Relaxed structures: Co2AgS4

In Co2AgS4, one Ag atom in 4 was replaced by Pb or Bi. All runs used one cell of 28 atoms, in which the atoms and the lattice relaxed.

Co2AgS4 (I41/amd), relaxed in BEEF-vdW (VASP):
{"group": "I4_1/amd", "origin": 2, "cell": {"a": 6.948, "c": 9.816}, "sites": [["Ag", "4a", 0, 0.25, 0.875], ["Co", "8d", 0, 0, 0.5], ["S", "16h", 0, 0.0388, 0.2691]]}

Co2AgS4 (I41/amd), relaxed in HISS (our DFT code):
{"group": "I4_1/amd", "origin": 2, "cell": {"a": 6.846, "c": 9.705}, "sites": [["Ag", "4a", 0, 0.25, 0.875], ["Co", "8d", 0, 0, 0.5], ["S", "16h", 0, 0.0373, 0.2692]]}

Pb substituting for Ag in Co2AgS4 (I41/amd), 1 in 4, relaxed in PBEsol (our DFT code):
{"group": "P-4m2", "cell": {"a": 6.85, "c": 9.706}, "sites": [["Ag", "1c", 0.5, 0.5, 0.5], ["Ag", "2g", 0, 0.5, 0.7492], ["Co", "4j", 0, 0.2485, 0.3783], ["Co", "4k", 0.2545, 0.5, 0.1248], ["Pb", "1a", 0, 0, 0], ["S", "4j", 0, 0.2116, 0.6053], ["S", "4j", 0, 0.3003, 0.1535], ["S", "4k", 0.2136, 0.5, 0.3592], ["S", "4k", 0.2886, 0.5, 0.8945]]}

Pb substituting for Ag in Co2AgS4 (I41/amd), 1 in 4, relaxed in BEEF-vdW (VASP):
{"group": "P-4m2", "cell": {"a": 7.013, "c": 9.936}, "sites": [["Ag", "1c", 0.5, 0.5, 0.5], ["Ag", "2g", 0, 0.5, 0.748], ["Co", "4j", 0, 0.2479, 0.3785], ["Co", "4k", 0.2554, 0.5, 0.1241], ["Pb", "1a", 0, 0, 0], ["S", "4j", 0, 0.2108, 0.6045], ["S", "4j", 0, 0.2986, 0.1521], ["S", "4k", 0.2128, 0.5, 0.3583], ["S", "4k", 0.2896, 0.5, 0.8946]]}

Pb substituting for Ag in Co2AgS4 (I41/amd), 1 in 4, relaxed in r2SCAN (our DFT code):
{"group": "P-4m2", "cell": {"a": 6.926, "c": 9.825}, "sites": [["Ag", "1c", 0.5, 0.5, 0.5], ["Ag", "2g", 0, 0.5, 0.748], ["Co", "4j", 0, 0.2474, 0.3781], ["Co", "4k", 0.2551, 0.5, 0.1236], ["Pb", "1a", 0, 0, 0], ["S", "4j", 0, 0.213, 0.6049], ["S", "4j", 0, 0.2962, 0.1509], ["S", "4k", 0.2149, 0.5, 0.3584], ["S", "4k", 0.2877, 0.5, 0.8935]]}

Pb substituting for Ag in Co2AgS4 (I41/amd), 1 in 4, relaxed in HSE06 (our DFT code):
{"group": "P-4m2", "cell": {"a": 6.919, "c": 9.836}, "sites": [["Ag", "1c", 0.5, 0.5, 0.5], ["Ag", "2g", 0, 0.5, 0.7475], ["Co", "4j", 0, 0.2465, 0.3777], ["Co", "4k", 0.2555, 0.5, 0.1224], ["Pb", "1a", 0, 0, 0], ["S", "4j", 0, 0.2127, 0.6036], ["S", "4j", 0, 0.293, 0.1485], ["S", "4k", 0.2136, 0.5, 0.3562], ["S", "4k", 0.2887, 0.5, 0.8936]]}

Pb substituting for Ag in Co2AgS4 (I41/amd), 1 in 4, relaxed in HISS (our DFT code):
{"group": "P-4m2", "cell": {"a": 6.898, "c": 9.805}, "sites": [["Ag", "1c", 0.5, 0.5, 0.5], ["Ag", "2g", 0, 0.5, 0.7472], ["Co", "4j", 0, 0.2462, 0.3775], ["Co", "4k", 0.2561, 0.5, 0.1218], ["Pb", "1a", 0, 0, 0], ["S", "4j", 0, 0.2129, 0.6035], ["S", "4j", 0, 0.2905, 0.1466], ["S", "4k", 0.2136, 0.5, 0.3555], ["S", "4k", 0.2888, 0.5, 0.8934]]}

Bi substituting for Ag in Co2AgS4 (I41/amd), 1 in 4, relaxed in PBEsol (our DFT code):
{"group": "P-4m2", "cell": {"a": 6.86, "c": 9.74}, "sites": [["Ag", "1c", 0.5, 0.5, 0.5], ["Ag", "2g", 0, 0.5, 0.75], ["Bi", "1a", 0, 0, 0], ["Co", "4j", 0, 0.2496, 0.3793], ["Co", "4k", 0.2551, 0.5, 0.1263], ["S", "4j", 0, 0.2115, 0.6054], ["S", "4j", 0, 0.3031, 0.156], ["S", "4k", 0.2137, 0.5, 0.3597], ["S", "4k", 0.2881, 0.5, 0.8953]]}

Bi substituting for Ag in Co2AgS4 (I41/amd), 1 in 4, relaxed in BEEF-vdW (VASP):
{"group": "P-4m2", "cell": {"a": 7.027, "c": 9.954}, "sites": [["Ag", "1c", 0.5, 0.5, 0.5], ["Ag", "2g", 0, 0.5, 0.7491], ["Bi", "1a", 0, 0, 0], ["Co", "4j", 0, 0.2493, 0.3796], ["Co", "4k", 0.2561, 0.5, 0.1261], ["S", "4j", 0, 0.2104, 0.605], ["S", "4j", 0, 0.3009, 0.154], ["S", "4k", 0.2125, 0.5, 0.3591], ["S", "4k", 0.2893, 0.5, 0.8951]]}

Bi substituting for Ag in Co2AgS4 (I41/amd), 1 in 4, relaxed in r2SCAN (our DFT code):
{"group": "P-4m2", "cell": {"a": 6.944, "c": 9.853}, "sites": [["Ag", "1c", 0.5, 0.5, 0.5], ["Ag", "2g", 0, 0.5, 0.7489], ["Bi", "1a", 0, 0, 0], ["Co", "4j", 0, 0.2488, 0.379], ["Co", "4k", 0.2559, 0.5, 0.1253], ["S", "4j", 0, 0.2127, 0.6053], ["S", "4j", 0, 0.3001, 0.1538], ["S", "4k", 0.2149, 0.5, 0.3595], ["S", "4k", 0.2873, 0.5, 0.8943]]}

Bi substituting for Ag in Co2AgS4 (I41/amd), 1 in 4, relaxed in HSE06 (our DFT code):
{"group": "P-4m2", "cell": {"a": 6.943, "c": 9.853}, "sites": [["Ag", "1c", 0.5, 0.5, 0.5], ["Ag", "2g", 0, 0.5, 0.7477], ["Bi", "1a", 0, 0, 0], ["Co", "4j", 0, 0.2473, 0.3784], ["Co", "4k", 0.2569, 0.5, 0.1232], ["S", "4j", 0, 0.212, 0.6042], ["S", "4j", 0, 0.2985, 0.1516], ["S", "4k", 0.2138, 0.5, 0.3572], ["S", "4k", 0.2886, 0.5, 0.8942]]}

Bi substituting for Ag in Co2AgS4 (I41/amd), 1 in 4, relaxed in HISS (our DFT code):
{"group": "P-4m2", "cell": {"a": 6.92, "c": 9.829}, "sites": [["Ag", "1c", 0.5, 0.5, 0.5], ["Ag", "2g", 0, 0.5, 0.747], ["Bi", "1a", 0, 0, 0], ["Co", "4j", 0, 0.2462, 0.3783], ["Co", "4k", 0.2578, 0.5, 0.1217], ["S", "4j", 0, 0.2125, 0.6039], ["S", "4j", 0, 0.2952, 0.1496], ["S", "4k", 0.2137, 0.5, 0.3558], ["S", "4k", 0.289, 0.5, 0.8937]]}
